Relaxed surfaces of SiTe2 (P21/c)

Miller indices refer to the conventional cell with roughly a = 7.5 Å, b = 18.1 Å, c = 12.6 Å, beta = 90.8°. A slab's termination, or an adsorbate's site, needn't be the most stable one. Unless it was free, the lattice is the bulk crystal's, which may come from another functional.

A (001) slab (16 Si and 32 Te atoms), relaxed in r2SCAN+rVV10:
48
Lattice="7.4437 0 0 0 18.0255 0 0 0 24.5332" pbc="T T F"
Te 0.732 2.926 7.13
Te 4.424 3.139 7.143
Te 5.861 6.883 7.217
Te 4.984 10.852 7.373
Te 2.148 17.411 7.379
Te 1.22 13.436 7.456
Te 1.34 9.424 8.361
Te 5.039 14.823 8.444
Si 6.299 9.006 8.513
Si 2.554 15.251 8.627
Si 6.277 2.719 8.766
Si 2.545 3.417 8.802
Si 1.262 11.753 9.319
Si 4.995 12.456 9.3
Si 4.982 6.244 9.489
Te 2.506 5.778 9.698
Si 1.253 18.011 9.659
Te 6.21 0.422 9.816
Te 6.383 4.439 10.582
Te 2.53 1.874 10.784
Te 5.391 8.377 10.793
Te 1.676 15.867 10.918
Te 6.797 11.924 10.963
Te 3.106 12.219 10.957
Te 5.767 2.159 13.616
Te 4.338 5.807 13.576
Te 0.646 6.101 13.57
Te 2.053 9.649 13.74
Te 4.914 16.152 13.749
Te 1.06 13.587 13.951
Te 1.234 17.604 14.717
Te 4.938 12.247 14.835
Si 6.191 0.015 14.874
Si 2.462 11.781 15.044
Si 2.449 5.57 15.234
Si 6.182 6.273 15.214
Si 4.899 14.609 15.731
Si 1.167 15.307 15.767
Si 4.889 2.775 15.906
Si 1.145 9.02 16.02
Te 2.405 3.202 16.089
Te 6.103 8.602 16.172
Te 6.223 4.589 17.077
Te 5.295 0.615 17.154
Te 2.459 7.173 17.16
Te 1.583 11.142 17.317
Te 3.019 14.886 17.391
Te 6.711 15.099 17.403
